Relaxed structures from a DFT study of the etch step (*O)3SiBr + HF(g) + H2O(g) → (*O)3SiF + HBr(g) + H2O(g) (HF replacing Br, with H2O as the proton's relay) on α-cristobalite SiO2(101) with 4.9 single silanols per nm²

They can include metastable forms, forms that only their symmetry keeps from distorting, and reference structures, such as a clean host or a free molecule. Many lattices were held, and may come from another functional. Learned potentials proposed many of the starting structures, and made any amorphous part.

A slab (1 Br, 1 F, 18 H, 64 O and 32 Si atoms), relaxed in r2SCAN+rVV10 with the first 40 atoms held:
116
Lattice="12.8567 0 0 -2.0524 12.6918 0 0 0 25" pbc="T T F"
H 7.08 2.814 6
H 3.353 5.987 6
H -0.375 9.16 6
H 8.755 12.333 6
H 1.73 0.184 6.474
H 10.859 3.357 6.474
H 7.132 6.53 6.474
H 3.405 9.703 6.474
O 5.86 1.102 7.332
O 2.133 4.275 7.332
O 11.262 7.448 7.332
O 7.535 10.621 7.332
Si 6.589 2.542 7.355
Si 2.862 5.715 7.355
Si -0.866 8.888 7.355
Si 8.264 12.061 7.355
Si 2.254 0.295 7.843
O 9.267 0.518 7.774
Si 11.383 3.467 7.843
O 5.539 3.691 7.774
Si 7.656 6.64 7.843
O 1.812 6.864 7.774
Si 3.929 9.813 7.843
O 10.941 10.037 7.774
O 0 2.816 7.898
O 9.129 5.989 7.898
O 5.402 9.162 7.898
O 1.675 12.335 7.898
Si 5.232 0.017 8.345
O 2.383 1.84 8.29
Si 1.505 3.19 8.345
O 11.512 5.013 8.29
Si 10.634 6.363 8.345
O 7.785 8.186 8.29
Si 6.907 9.536 8.345
O 4.058 11.358 8.29
O 7.806 2.577 8.414
O 4.078 5.75 8.414
O 0.351 8.923 8.414
O 9.481 12.096 8.414
Si 9.109 1.723 8.849
O 10.41 2.677 8.865
Si 5.377 4.892 8.856
O 6.681 5.846 8.866
Si 1.646 8.064 8.852
O 2.953 9.016 8.868
Si 10.78 11.238 8.851
O -0.772 12.192 8.867
O 5.263 0.638 9.834
O 1.542 3.836 9.819
O 10.679 7.014 9.817
O 6.904 10.149 9.845
O 1.4 7.486 10.338
O 10.568 10.668 10.347
O 8.937 1.163 10.356
O 5.187 4.311 10.353
O 0.138 2.113 11.209
O 9.218 5.321 11.184
Si 10.011 6.733 11.249
Si 4.611 0.355 11.279
Si 0.887 3.55 11.259
O 5.481 8.483 11.29
Si 6.286 9.884 11.317
O 1.815 11.61 11.251
O 3.571 1.539 11.63
O -0.164 4.722 11.61
O 8.985 7.927 11.599
O 5.293 11.11 11.702
Si 9.442 1.386 11.879
Si 5.668 4.498 11.891
Si 1.928 7.629 11.862
Si 11.089 10.848 11.87
O 3.394 6.976 11.984
O -0.297 10.213 12.039
O 10.905 0.758 12.123
O 7.156 3.902 12.105
O 9.555 2.947 12.277
Si 8.693 4.311 12.346
O 5.763 6.051 12.313
O 2.063 9.182 12.295
O -1.639 12.404 12.283
O 5.78 0.395 12.405
Si 12.46 1.105 12.368
O 2.054 3.575 12.379
O 11.165 6.733 12.38
Si 4.901 7.422 12.383
O 7.476 9.899 12.413
Si 1.24 10.568 12.363
Si -0.385 5.855 12.75
O 8.385 0.616 12.832
Si 3.357 2.691 12.752
O 4.647 3.661 12.829
O 0.898 6.835 12.83
Si 8.803 9.048 12.752
O 10.059 10.059 12.835
Si 5.085 12.295 12.778
O -0.169 1.817 13.817
O 8.896 5.059 13.786
O 5.029 8.165 13.793
O 1.377 11.26 13.832
H 9.796 5.015 14.146
H 8.604 7.319 14.141
H 0.738 1.78 14.158
O 2.978 1.997 14.177
O -0.753 5.14 14.166
O 8.635 8.287 14.192
H -0.416 4.247 14.309
H 2.198 11.084 14.311
H 3.373 1.139 14.371
H 4.925 7.759 14.676
Br 4.811 11.472 14.801
H 7.666 8.751 15.593
F 5.132 7.467 16.308
H 5.935 8.029 16.405
O 7.133 8.9 16.405
H 7.733 8.766 17.145

A slab (1 Br, 1 F, 18 H, 64 O and 32 Si atoms), relaxed in r2SCAN+rVV10 with the first 40 atoms held:
116
Lattice="12.8567 0 0 -2.0524 12.6918 0 0 0 25" pbc="T T F"
H 7.08 2.814 6
H 3.353 5.987 6
H -0.375 9.16 6
H 8.755 12.333 6
H 1.73 0.184 6.474
H 10.859 3.357 6.474
H 7.132 6.53 6.474
H 3.405 9.703 6.474
O 5.86 1.102 7.332
O 2.133 4.275 7.332
O 11.262 7.448 7.332
O 7.535 10.621 7.332
Si 6.589 2.542 7.355
Si 2.862 5.715 7.355
Si -0.866 8.888 7.355
Si 8.264 12.061 7.355
Si 2.254 0.295 7.843
O 9.267 0.518 7.774
Si 11.383 3.467 7.843
O 5.539 3.691 7.774
Si 7.656 6.64 7.843
O 1.812 6.864 7.774
Si 3.929 9.813 7.843
O 10.941 10.037 7.774
O 0 2.816 7.898
O 9.129 5.989 7.898
O 5.402 9.162 7.898
O 1.675 12.335 7.898
Si 5.232 0.017 8.345
O 2.383 1.84 8.29
Si 1.505 3.19 8.345
O 11.512 5.013 8.29
Si 10.634 6.363 8.345
O 7.785 8.186 8.29
Si 6.907 9.536 8.345
O 4.058 11.358 8.29
O 7.806 2.577 8.414
O 4.078 5.75 8.414
O 0.351 8.923 8.414
O 9.481 12.096 8.414
Si 10.777 11.236 8.84
Si 9.11 1.719 8.853
O 10.409 2.678 8.866
Si 5.38 4.891 8.853
O 6.681 5.85 8.864
Si 1.651 8.065 8.855
O 2.954 9.02 8.867
O -0.776 12.192 8.871
O 5.241 0.678 9.804
O 1.535 3.808 9.838
O 10.7 7.025 9.811
O 6.84 10.209 9.821
O 5.218 4.301 10.348
O 10.524 10.629 10.313
O 8.993 1.135 10.366
O 1.464 7.484 10.35
O 9.263 5.344 11.193
Si 4.75 0.408 11.314
O 0.104 2.148 11.287
Si 0.917 3.559 11.301
Si 10.049 6.756 11.253
Si 6.316 9.991 11.339
O 5.606 8.54 11.399
O 1.96 11.662 11.379
O 9.019 7.939 11.609
O 3.688 1.572 11.702
O -0.098 4.755 11.668
O -0.217 10.187 11.817
Si -1.702 10.791 11.79
O 5.298 11.142 11.843
Si 9.456 1.404 11.89
Si 5.742 4.515 11.868
Si 2.012 7.669 11.867
O 3.486 7.033 12.02
O 7.221 3.891 12.083
O 10.916 0.707 12.246
O 9.654 2.967 12.206
O 5.879 6.078 12.232
O -1.607 12.361 12.175
O 6.027 0.517 12.267
Si 8.755 4.31 12.335
O 2.135 9.219 12.283
O 7.638 10.071 12.283
Si 12.517 1.053 12.382
O 2.087 3.532 12.414
O 11.215 6.763 12.374
Si 5.004 7.428 12.415
Si 1.26 10.577 12.356
Si 8.848 9.099 12.721
Si 3.447 2.734 12.799
O 4.701 3.754 12.842
Si -0.318 5.925 12.768
O 0.981 6.877 12.838
O 10.193 10 12.825
O 8.455 0.703 12.931
Si 5.158 12.317 13.003
H 8.589 12.434 13.553
O 8.964 4.987 13.803
O -0.121 1.584 13.906
O 5.042 7.958 13.942
O 1.082 11.133 13.861
H 9.87 4.972 14.143
F 6.114 11.302 14.129
H 0.794 1.59 14.226
O -0.703 5.291 14.22
O 8.431 8.451 14.153
O 3.125 2.108 14.266
H 8.704 7.541 14.321
H 5.891 8.245 14.297
H 1.879 11.43 14.33
H 7.339 11.627 14.309
O 8.385 11.924 14.399
H 3.806 1.531 14.643
H -0.082 4.683 14.628
Br 3.859 12.519 15.012
H 8.501 12.542 15.135

A slab (1 Br, 1 F, 18 H, 64 O and 32 Si atoms), relaxed in r2SCAN+rVV10 with the first 40 atoms held:
116
Lattice="12.8567 0 0 -2.0524 12.6918 0 0 0 25" pbc="T T F"
H 7.08 2.814 6
H 3.353 5.987 6
H -0.375 9.16 6
H 8.755 12.333 6
H 1.73 0.184 6.474
H 10.859 3.357 6.474
H 7.132 6.53 6.474
H 3.405 9.703 6.474
O 5.86 1.102 7.332
O 2.133 4.275 7.332
O 11.262 7.448 7.332
O 7.535 10.621 7.332
Si 6.589 2.542 7.355
Si 2.862 5.715 7.355
Si -0.866 8.888 7.355
Si 8.264 12.061 7.355
Si 2.254 0.295 7.843
O 9.267 0.518 7.774
Si 11.383 3.467 7.843
O 5.539 3.691 7.774
Si 7.656 6.64 7.843
O 1.812 6.864 7.774
Si 3.929 9.813 7.843
O 10.941 10.037 7.774
O 0 2.816 7.898
O 9.129 5.989 7.898
O 5.402 9.162 7.898
O 1.675 12.335 7.898
Si 5.232 0.017 8.345
O 2.383 1.84 8.29
Si 1.505 3.19 8.345
O 11.512 5.013 8.29
Si 10.634 6.363 8.345
O 7.785 8.186 8.29
Si 6.907 9.536 8.345
O 4.058 11.358 8.29
O 7.806 2.577 8.414
O 4.078 5.75 8.414
O 0.351 8.923 8.414
O 9.481 12.096 8.414
Si 9.121 1.728 8.831
Si 10.775 11.234 8.844
O 10.405 2.695 8.864
Si 5.378 4.89 8.858
O 6.679 5.848 8.862
Si 1.651 8.066 8.858
O 2.955 9.021 8.862
O -0.778 12.191 8.868
O 5.222 0.628 9.848
O 1.476 3.818 9.826
O 10.66 7.034 9.812
O 6.929 10.174 9.827
O 9.066 1.12 10.336
O 5.207 4.292 10.347
O 10.504 10.631 10.314
O 1.464 7.503 10.358
O 9.115 5.471 11.223
Si 9.967 6.846 11.249
Si 4.559 0.436 11.318
Si 0.828 3.65 11.288
O 5.468 8.598 11.338
Si 6.271 9.991 11.284
O -0.025 2.256 11.354
O 1.704 11.735 11.358
O -0.172 4.881 11.59
O 8.983 8.086 11.57
O 5.309 11.262 11.571
O 3.603 1.688 11.659
Si 11.066 10.855 11.814
Si 9.456 1.494 11.85
Si 5.669 4.546 11.885
Si 1.945 7.751 11.892
O -0.347 10.183 11.943
O 9.607 3.062 12.107
O 7.152 3.934 12.143
O 3.408 7.113 12.121
O -1.684 12.443 12.105
O 5.804 6.127 12.178
Si 8.684 4.383 12.344
O 2.054 9.312 12.262
O 5.754 0.416 12.427
O 10.849 0.799 12.432
O 2.015 3.673 12.367
O 11.11 6.831 12.392
Si 4.95 7.48 12.412
O 7.447 10.071 12.402
Si 1.137 10.641 12.43
Si 12.491 1.13 12.46
Si -0.399 6.003 12.743
Si 8.753 9.172 12.748
Si 5.094 12.397 12.692
O 8.334 0.803 12.777
Si 3.327 2.814 12.81
O 0.878 6.979 12.84
O 10.019 10.174 12.85
O 4.61 3.811 12.853
H 8.34 12.633 13.637
O 8.955 4.979 13.83
O 5.126 8.037 13.917
O 1.014 11.188 13.916
O -0.051 1.608 13.969
H 9.875 4.972 14.135
F 5.358 11.66 14.095
H 0.891 1.691 14.224
O 2.877 2.182 14.216
O -0.769 5.309 14.169
O 8.389 8.458 14.16
H 6.021 8.122 14.269
H 8.85 7.649 14.406
H 1.674 11.713 14.449
H 7.036 11.912 14.4
O 8.012 12.11 14.481
H -0.1 4.787 14.623
H 3.53 1.613 14.743
H 8.165 12.654 15.272
Br 4.902 0.365 15.646

A slab (1 Br, 1 F, 18 H, 64 O and 32 Si atoms), relaxed in r2SCAN+rVV10 with the first 40 atoms held:
116
Lattice="12.8567 0 0 -2.0524 12.6918 0 0 0 25" pbc="T T F"
H 7.08 2.814 6
H 3.353 5.987 6
H -0.375 9.16 6
H 8.755 12.333 6
H 1.73 0.184 6.474
H 10.859 3.357 6.474
H 7.132 6.53 6.474
H 3.405 9.703 6.474
O 5.86 1.102 7.332
O 2.133 4.275 7.332
O 11.262 7.448 7.332
O 7.535 10.621 7.332
Si 6.589 2.542 7.355
Si 2.862 5.715 7.355
Si -0.866 8.888 7.355
Si 8.264 12.061 7.355
Si 2.254 0.295 7.843
O 9.267 0.518 7.774
Si 11.383 3.467 7.843
O 5.539 3.691 7.774
Si 7.656 6.64 7.843
O 1.812 6.864 7.774
Si 3.929 9.813 7.843
O 10.941 10.037 7.774
O 0 2.816 7.898
O 9.129 5.989 7.898
O 5.402 9.162 7.898
O 1.675 12.335 7.898
Si 5.232 0.017 8.345
O 2.383 1.84 8.29
Si 1.505 3.19 8.345
O 11.512 5.013 8.29
Si 10.634 6.363 8.345
O 7.785 8.186 8.29
Si 6.907 9.536 8.345
O 4.058 11.358 8.29
O 7.806 2.577 8.414
O 4.078 5.75 8.414
O 0.351 8.923 8.414
O 9.481 12.096 8.414
Si 9.121 1.728 8.831
Si 10.775 11.234 8.845
O 10.405 2.695 8.864
Si 5.378 4.89 8.858
O 6.679 5.848 8.862
Si 1.651 8.066 8.858
O 2.955 9.02 8.862
O -0.778 12.191 8.868
O 5.221 0.629 9.848
O 1.475 3.818 9.826
O 10.658 7.034 9.812
O 6.93 10.173 9.827
O 9.065 1.12 10.336
O 5.207 4.294 10.348
O 10.508 10.63 10.315
O 1.463 7.504 10.358
O 9.108 5.477 11.226
Si 9.963 6.85 11.249
Si 4.552 0.438 11.316
Si 0.823 3.653 11.286
O 5.461 8.603 11.338
Si 6.266 9.995 11.282
O -0.034 2.262 11.353
O 1.693 11.739 11.352
O -0.174 4.888 11.586
O 8.982 8.093 11.567
O 5.307 11.27 11.562
O 3.601 1.693 11.656
Si 11.061 10.86 11.817
Si 9.451 1.497 11.85
Si 5.665 4.551 11.886
Si 1.941 7.755 11.893
O -0.353 10.188 11.96
O 9.601 3.066 12.104
O 7.147 3.939 12.149
O 3.404 7.118 12.126
O -1.69 12.449 12.101
O 5.8 6.133 12.176
Si 8.68 4.387 12.347
O 2.05 9.317 12.258
O 5.744 0.411 12.427
O 10.842 0.803 12.435
O 2.007 3.672 12.369
O 11.106 6.834 12.392
Si 4.945 7.485 12.413
O 7.439 10.074 12.404
Si 1.136 10.647 12.432
Si 12.483 1.135 12.459
Si -0.403 6.007 12.741
Si 8.747 9.176 12.747
Si 5.088 12.399 12.688
O 8.324 0.81 12.774
Si 3.323 2.818 12.809
O 0.872 6.985 12.84
O 4.603 3.817 12.852
O 10.01 10.182 12.851
H 8.323 12.626 13.649
O 8.955 4.98 13.833
O 5.126 8.042 13.917
O 1.029 11.198 13.917
O -0.055 1.614 13.966
H 9.876 4.973 14.135
F 5.361 11.652 14.086
H 0.887 1.693 14.221
O 2.876 2.183 14.215
O -0.772 5.308 14.166
O 8.383 8.46 14.158
H 6.02 8.126 14.268
H 8.851 7.656 14.409
H 1.693 11.725 14.443
H 7.015 11.893 14.388
O 7.988 12.11 14.489
H -0.103 4.784 14.617
H 3.535 1.622 14.741
H 8.107 12.671 15.273
Br 4.923 0.384 15.648

A slab (1 Br, 1 F, 18 H, 64 O and 32 Si atoms), relaxed in r2SCAN+rVV10 with the first 40 atoms held:
116
Lattice="12.8567 0 0 -2.0524 12.6918 0 0 0 25" pbc="T T F"
H 7.08 2.814 6
H 3.353 5.987 6
H -0.375 9.16 6
H 8.755 12.333 6
H 1.73 0.184 6.474
H 10.859 3.357 6.474
H 7.132 6.53 6.474
H 3.405 9.703 6.474
O 5.86 1.102 7.332
O 2.133 4.275 7.332
O 11.262 7.448 7.332
O 7.535 10.621 7.332
Si 6.589 2.542 7.355
Si 2.862 5.715 7.355
Si -0.866 8.888 7.355
Si 8.264 12.061 7.355
Si 2.254 0.295 7.843
O 9.267 0.518 7.774
Si 11.383 3.467 7.843
O 5.539 3.691 7.774
Si 7.656 6.64 7.843
O 1.812 6.864 7.774
Si 3.929 9.813 7.843
O 10.941 10.037 7.774
O 0 2.816 7.898
O 9.129 5.989 7.898
O 5.402 9.162 7.898
O 1.675 12.335 7.898
Si 5.232 0.017 8.345
O 2.383 1.84 8.29
Si 1.505 3.19 8.345
O 11.512 5.013 8.29
Si 10.634 6.363 8.345
O 7.785 8.186 8.29
Si 6.907 9.536 8.345
O 4.058 11.358 8.29
O 7.806 2.577 8.414
O 4.078 5.75 8.414
O 0.351 8.923 8.414
O 9.481 12.096 8.414
Si 9.109 1.719 8.84
Si 10.78 11.238 8.848
O 10.404 2.681 8.868
Si 5.378 4.892 8.851
O 6.682 5.846 8.865
Si 1.651 8.064 8.856
O 2.954 9.021 8.864
O -0.773 12.192 8.866
O 5.235 0.651 9.835
O 1.524 3.865 9.806
O 10.643 7 9.829
O 6.935 10.17 9.829
O 8.95 1.102 10.33
O 5.2 4.293 10.34
O 10.566 10.655 10.336
O 1.458 7.496 10.355
O 0.089 2.213 11.233
Si 4.607 0.452 11.31
Si 0.87 3.632 11.256
Si 10.008 6.845 11.298
O 5.488 8.576 11.329
Si 6.299 9.969 11.295
O 9.174 5.456 11.362
O 1.806 11.714 11.359
O -0.157 4.834 11.595
O 9.032 8.083 11.623
O 5.329 11.23 11.604
O 3.61 1.668 11.664
Si 9.491 1.389 11.823
Si -1.732 10.891 11.839
Si 5.689 4.537 11.865
Si 1.974 7.701 11.882
O -0.284 10.213 12.004
O 10.934 0.756 12.125
O 9.594 2.97 12.109
O 7.155 3.881 12.108
O 3.441 7.06 12.071
O 5.85 6.11 12.179
O -1.571 12.464 12.158
O 2.1 9.263 12.265
O 5.816 0.487 12.399
Si 12.496 1.131 12.358
O 2.042 3.662 12.36
Si 8.691 4.288 12.355
O 11.186 6.845 12.404
Si 4.972 7.455 12.393
O 7.465 10.015 12.411
Si 1.227 10.617 12.411
Si -0.361 5.956 12.749
Si 5.106 12.362 12.72
O 8.409 0.711 12.847
Si 3.356 2.819 12.793
O 4.644 3.803 12.849
O 0.932 6.918 12.846
Si 8.808 9.199 12.781
O 10.081 10.188 12.857
O -0.127 1.755 13.836
O 8.855 4.696 13.937
O 5.09 8.005 13.906
O 1.206 11.195 13.917
F 4.973 11.688 14.136
H 0.777 1.714 14.188
O 2.966 2.2 14.227
H 9.766 4.862 14.229
O -0.754 5.251 14.165
O 8.49 8.524 14.222
H 5.961 8.17 14.283
H 8.224 1.727 14.395
H 1.995 11.515 14.365
H -0.224 4.504 14.464
H 9.211 8.163 14.743
H 3.691 1.93 14.836
H 8.124 3.231 14.869
O 8.011 2.299 15.163
H 6.891 1.991 15.54
Br 5.424 1.365 16.105

A slab (1 Br, 1 F, 18 H, 64 O and 32 Si atoms), relaxed in r2SCAN+rVV10 with the first 40 atoms held:
116
Lattice="12.8567 0 0 -2.0524 12.6918 0 0 0 25" pbc="T T F"
H 7.08 2.814 6
H 3.353 5.987 6
H -0.375 9.16 6
H 8.755 12.333 6
H 1.73 0.184 6.474
H 10.859 3.357 6.474
H 7.132 6.53 6.474
H 3.405 9.703 6.474
O 5.86 1.102 7.332
O 2.133 4.275 7.332
O 11.262 7.448 7.332
O 7.535 10.621 7.332
Si 6.589 2.542 7.355
Si 2.862 5.715 7.355
Si -0.866 8.888 7.355
Si 8.264 12.061 7.355
Si 2.254 0.295 7.843
O 9.267 0.518 7.774
Si 11.383 3.467 7.843
O 5.539 3.691 7.774
Si 7.656 6.64 7.843
O 1.812 6.864 7.774
Si 3.929 9.813 7.843
O 10.941 10.037 7.774
O 0 2.816 7.898
O 9.129 5.989 7.898
O 5.402 9.162 7.898
O 1.675 12.335 7.898
Si 5.232 0.017 8.345
O 2.383 1.84 8.29
Si 1.505 3.19 8.345
O 11.512 5.013 8.29
Si 10.634 6.363 8.345
O 7.785 8.186 8.29
Si 6.907 9.536 8.345
O 4.058 11.358 8.29
O 7.806 2.577 8.414
O 4.078 5.75 8.414
O 0.351 8.923 8.414
O 9.481 12.096 8.414
Si 9.111 1.722 8.846
O 10.408 2.68 8.867
Si 5.377 4.892 8.852
O 6.68 5.846 8.867
Si 1.649 8.065 8.858
O 2.954 9.02 8.864
Si 10.777 11.236 8.852
O -0.773 12.19 8.866
O 5.234 0.636 9.843
O 1.522 3.862 9.805
O 10.67 7.032 9.81
O 6.937 10.158 9.831
O 10.534 10.662 10.339
O 8.951 1.151 10.353
O 5.2 4.295 10.351
O 1.454 7.496 10.357
O 9.178 5.405 11.201
Si 9.993 6.807 11.249
Si 4.6 0.409 11.312
O 0.166 2.168 11.267
Si 0.897 3.613 11.264
O 5.476 8.56 11.329
Si 6.298 9.95 11.292
O 1.789 11.682 11.352
O -0.157 4.784 11.618
O 8.987 8.016 11.591
O 5.33 11.218 11.584
O 3.604 1.627 11.677
Si 9.475 1.427 11.859
Si 5.7 4.538 11.871
Si 1.94 7.697 11.895
Si 11.08 10.85 11.854
O -0.318 10.185 11.973
O 10.922 0.794 12.142
O 7.177 3.929 12.147
O 3.41 7.065 12.1
O 9.586 2.997 12.199
O 5.795 6.101 12.222
O -1.628 12.414 12.225
O 2.113 3.705 12.326
Si 8.725 4.356 12.348
O 2.06 9.253 12.296
O 5.799 0.445 12.415
Si 12.491 1.117 12.391
O 11.148 6.788 12.379
Si 4.939 7.467 12.412
O 7.462 9.996 12.408
Si 1.179 10.606 12.415
Si -0.391 5.924 12.749
Si 5.114 12.336 12.71
O 8.367 0.735 12.842
Si 3.36 2.789 12.786
O 0.89 6.9 12.839
Si 8.772 9.116 12.768
O 4.725 3.695 12.877
O 10.052 10.097 12.852
O 8.959 5.01 13.817
O -0.132 1.768 13.86
O 5.078 8.034 13.915
O 1.108 11.207 13.901
H 6.154 2.846 14.074
F 5.016 11.653 14.123
H 0.778 1.745 14.197
H 7.404 1.92 14.204
O 2.897 2.212 14.217
H 9.87 4.982 14.15
O -0.788 5.229 14.168
O 8.42 8.387 14.173
H 5.956 8.238 14.259
H -0.306 4.441 14.443
H 8.805 7.523 14.356
H 1.843 11.598 14.398
O 6.708 2.367 14.722
H 3.472 1.653 14.787
H 5.962 1.525 15.298
Br 4.884 0.515 16.048

A slab (1 Br, 1 F, 18 H, 64 O and 32 Si atoms), relaxed in r2SCAN+rVV10 with the first 40 atoms held:
116
Lattice="12.8567 0 0 -2.0524 12.6918 0 0 0 25" pbc="T T F"
H 7.08 2.814 6
H 3.353 5.987 6
H -0.375 9.16 6
H 8.755 12.333 6
H 1.73 0.184 6.474
H 10.859 3.357 6.474
H 7.132 6.53 6.474
H 3.405 9.703 6.474
O 5.86 1.102 7.332
O 2.133 4.275 7.332
O 11.262 7.448 7.332
O 7.535 10.621 7.332
Si 6.589 2.542 7.355
Si 2.862 5.715 7.355
Si -0.866 8.888 7.355
Si 8.264 12.061 7.355
Si 2.254 0.295 7.843
O 9.267 0.518 7.774
Si 11.383 3.467 7.843
O 5.539 3.691 7.774
Si 7.656 6.64 7.843
O 1.812 6.864 7.774
Si 3.929 9.813 7.843
O 10.941 10.037 7.774
O 0 2.816 7.898
O 9.129 5.989 7.898
O 5.402 9.162 7.898
O 1.675 12.335 7.898
Si 5.232 0.017 8.345
O 2.383 1.84 8.29
Si 1.505 3.19 8.345
O 11.512 5.013 8.29
Si 10.634 6.363 8.345
O 7.785 8.186 8.29
Si 6.907 9.536 8.345
O 4.058 11.358 8.29
O 7.806 2.577 8.414
O 4.078 5.75 8.414
O 0.351 8.923 8.414
O 9.481 12.096 8.414
Si 9.107 1.725 8.847
Si 5.372 4.89 8.85
Si 10.778 11.234 8.85
O 10.413 2.673 8.868
O 6.679 5.842 8.867
Si 1.652 8.066 8.852
O 2.954 9.025 8.864
O -0.775 12.192 8.868
O 5.283 0.65 9.829
O 1.511 3.829 9.827
O 10.701 6.996 9.825
O 6.913 10.165 9.835
O 5.127 4.289 10.327
O 1.475 7.499 10.35
O 10.557 10.635 10.333
O 8.927 1.176 10.362
O 9.217 5.327 11.181
O 1.811 11.655 11.241
Si 4.631 0.385 11.275
O 0.165 2.153 11.317
Si 0.908 3.599 11.303
Si 10.037 6.724 11.268
O 5.539 8.501 11.335
Si 6.326 9.91 11.315
O 3.605 1.574 11.627
O 9.019 7.936 11.592
O -0.126 4.771 11.68
O 5.329 11.138 11.692
Si 5.684 4.468 11.836
Si 11.101 10.806 11.848
Si 9.449 1.41 11.872
O 7.16 3.822 11.937
Si 1.984 7.682 11.878
O -0.271 10.196 11.987
O 10.903 0.754 12.112
O 3.45 7.04 12.075
O 5.832 6.029 12.213
O -1.633 12.374 12.22
O 9.557 2.958 12.313
Si 8.653 4.312 12.312
O 2.126 9.247 12.281
Si 1.249 10.597 12.339
O 5.808 0.411 12.399
Si 12.466 1.063 12.367
O 2.113 3.622 12.377
O 11.166 6.703 12.42
Si 4.989 7.397 12.402
O 7.526 9.951 12.393
Si 3.391 2.718 12.762
O 4.694 3.673 12.842
Si -0.329 5.913 12.83
O 0.923 6.936 12.827
Si 8.813 9.038 12.761
O 10.099 10.023 12.845
Si 5.107 12.309 12.774
O 8.416 0.635 12.867
O 8.715 5.087 13.732
O 1.351 11.308 13.805
O -0.254 1.614 13.902
O 5.123 7.959 13.912
H 0.631 1.822 14.238
O 3.009 2.002 14.173
H 8.715 7.366 14.233
O 8.473 8.3 14.165
H 3.344 1.109 14.318
O -0.401 5.304 14.311
H 6.012 8.112 14.258
H 2.06 11.001 14.382
H 9.206 4.664 14.466
H 11.693 4.814 14.654
H 9.611 1.134 14.847
Br 4.857 11.464 14.793
H 11.158 1.403 14.882
O 10.313 1.554 15.362
H 10.255 2.926 15.44
F 10.296 3.949 15.479

A slab (1 Br, 1 F, 18 H, 64 O and 32 Si atoms), relaxed in r2SCAN+rVV10 with the first 40 atoms held:
116
Lattice="12.8567 0 0 -2.0524 12.6918 0 0 0 25" pbc="T T F"
H 7.08 2.814 6
H 3.353 5.987 6
H -0.375 9.16 6
H 8.755 12.333 6
H 1.73 0.184 6.474
H 10.859 3.357 6.474
H 7.132 6.53 6.474
H 3.405 9.703 6.474
O 5.86 1.102 7.332
O 2.133 4.275 7.332
O 11.262 7.448 7.332
O 7.535 10.621 7.332
Si 6.589 2.542 7.355
Si 2.862 5.715 7.355
Si -0.866 8.888 7.355
Si 8.264 12.061 7.355
Si 2.254 0.295 7.843
O 9.267 0.518 7.774
Si 11.383 3.467 7.843
O 5.539 3.691 7.774
Si 7.656 6.64 7.843
O 1.812 6.864 7.774
Si 3.929 9.813 7.843
O 10.941 10.037 7.774
O 0 2.816 7.898
O 9.129 5.989 7.898
O 5.402 9.162 7.898
O 1.675 12.335 7.898
Si 5.232 0.017 8.345
O 2.383 1.84 8.29
Si 1.505 3.19 8.345
O 11.512 5.013 8.29
Si 10.634 6.363 8.345
O 7.785 8.186 8.29
Si 6.907 9.536 8.345
O 4.058 11.358 8.29
O 7.806 2.577 8.414
O 4.078 5.75 8.414
O 0.351 8.923 8.414
O 9.481 12.096 8.414
Si 9.107 1.723 8.846
Si 5.377 4.892 8.846
O 10.411 2.675 8.867
O 6.681 5.847 8.866
Si 1.65 8.063 8.856
O 2.952 9.021 8.865
Si 10.778 11.237 8.854
O -0.772 12.19 8.867
O 5.246 0.639 9.837
O 1.553 3.814 9.831
O 10.685 7.004 9.822
O 6.911 10.174 9.832
O 8.904 1.164 10.348
O 5.175 4.289 10.327
O 1.464 7.482 10.352
O 10.554 10.673 10.35
O 9.278 5.317 11.243
Si 4.6 0.379 11.291
O 0.118 2.145 11.266
Si 0.906 3.56 11.282
Si 10.042 6.743 11.272
O 5.517 8.498 11.289
Si 6.303 9.907 11.301
O 1.798 11.642 11.287
O -0.111 4.766 11.614
O 9.009 7.935 11.604
O 3.579 1.575 11.658
O 5.288 11.116 11.689
Si 5.726 4.493 11.836
Si 9.451 1.371 11.857
Si 1.982 7.655 11.881
Si 11.079 10.838 11.875
O 10.902 0.702 12.034
O 7.191 3.834 11.998
O -0.304 10.198 12.009
O 3.455 7.027 12.065
O 5.865 6.055 12.2
O 9.587 2.922 12.282
Si 8.706 4.282 12.349
O 2.087 9.217 12.285
O -1.646 12.393 12.298
O 5.792 0.42 12.398
Si 12.438 1.084 12.374
O 2.068 3.562 12.41
O 11.205 6.756 12.396
Si 4.992 7.407 12.378
O 7.487 9.935 12.396
Si 1.219 10.575 12.373
Si 5.09 12.31 12.749
O 8.399 0.612 12.834
Si 3.416 2.749 12.767
O 4.696 3.724 12.816
Si -0.333 5.888 12.765
O 0.954 6.859 12.845
Si 8.79 9.047 12.764
O 10.065 10.039 12.848
O 8.854 5.013 13.792
O -0.182 1.68 13.866
O 5.128 7.992 13.878
O 1.282 11.227 13.859
H -0.376 2.609 14.044
O -0.58 5.128 14.184
H 6.016 8.106 14.24
O 8.456 8.307 14.171
O 3.337 2.123 14.273
H 8.741 7.388 14.257
H 2.107 11.136 14.349
H 2.609 1.524 14.474
H 8.226 4.685 14.477
H 11.374 5.181 14.518
Br 4.799 11.489 14.79
H 4.875 2.098 15.189
H 6.176 1.278 15.44
F 7.004 4.175 15.426
H 6.497 3.317 15.49
O 5.736 2.11 15.656
